Relaxed structures: P63/mmc Ti(0001) on Im-3m V(110)

5 cells of Ti(0001) on 6 of V(110), with [1-100] along [1-1-1]; the film is strained by +1.7% and −0.4% in the plane and −0.4% along its normal. The learned potential PET-MAD placed the film on the substrate, for up to three pairs of terminations. DFT then relaxed up to 6 Å on each side of the interface, with the rest of the substrate held and the rest of the film rigid, and the same atoms of each slab alone.

The interface (Ti25V36), relaxed in r2SCAN+rVV10:
61
Lattice="5.1596 0 0 -2.5798 7.2968 0 0 0 35.84" pbc="T T F"
V 0.862 1.204 7.073
V 3.442 1.204 7.073
V 0.002 3.636 7.073
V 2.582 3.636 7.073
V -0.857 6.069 7.073
V 1.722 6.069 7.073
V 1.72 2.423 9.038
V 4.3 2.423 9.038
V 0.861 4.855 9.038
V 3.44 4.855 9.038
V 0.001 7.288 9.038
V 2.58 7.288 9.038
V 0.859 1.214 11.172
V 3.439 1.214 11.172
V -0.001 3.647 11.172
V 2.579 3.647 11.172
V -0.861 6.079 11.172
V 1.719 6.079 11.172
V 0.009 0.003 13.26
V 2.591 0.004 13.273
V -0.86 2.431 13.26
V 1.721 2.437 13.261
V -1.698 4.871 13.264
V 0.886 4.863 13.272
V 0.865 1.235 15.339
V 0.041 3.634 15.344
V 2.616 3.684 15.338
V 3.445 1.26 15.366
V -0.822 6.084 15.382
V 1.754 6.094 15.353
V 5.138 0.02 17.347
V 2.599 0.064 17.421
V 4.268 2.461 17.419
V -1.51 4.955 17.392
V 1.696 2.461 17.473
V 1.035 4.859 17.466
Ti 2.898 1.568 19.695
Ti 0.252 3.145 19.688
Ti 2.786 4.41 19.691
Ti 0.238 5.996 19.707
Ti 0.28 0.168 19.771
Ti 3.748 0.135 22.027
Ti 1.178 1.615 21.97
Ti 3.761 3.054 22.004
Ti 1.181 4.527 22.015
Ti -1.411 5.961 21.973
Ti 0.271 0.132 24.275
Ti 2.851 1.591 24.275
Ti 0.271 3.051 24.275
Ti 2.851 4.51 24.275
Ti 0.271 5.97 24.275
Ti 3.767 0.129 26.621
Ti 1.187 1.589 26.621
Ti 3.767 3.048 26.621
Ti 1.187 4.507 26.621
Ti -1.392 5.967 26.621
Ti 0.288 0.127 28.784
Ti 2.868 1.587 28.784
Ti 0.288 3.046 28.784
Ti 2.868 4.505 28.784
Ti 0.288 5.965 28.784

The strained slab of P63/mmc Ti(0001) alone (Ti25), relaxed in r2SCAN+rVV10:
25
Lattice="5.1596 0 0 -2.5798 7.2968 0 0 0 22.4" pbc="T T F"
Ti 0.444 0.156 6.716
Ti 3.022 1.616 6.711
Ti 0.444 3.074 6.714
Ti 3.025 4.535 6.714
Ti 0.441 5.995 6.713
Ti 3.912 0.166 8.86
Ti 1.334 1.625 8.862
Ti 3.913 3.083 8.861
Ti 1.333 4.544 8.858
Ti -1.247 6.002 8.863
Ti 0.411 0.157 11.201
Ti 2.991 1.617 11.201
Ti 0.411 3.076 11.201
Ti 2.991 4.535 11.201
Ti 0.411 5.995 11.201
Ti 3.907 0.154 13.547
Ti 1.327 1.614 13.547
Ti 3.907 3.073 13.547
Ti 1.327 4.532 13.547
Ti -1.253 5.992 13.547
Ti 0.428 0.152 15.711
Ti 3.008 1.611 15.711
Ti 0.428 3.071 15.711
Ti 3.008 4.53 15.711
Ti 0.428 5.99 15.711
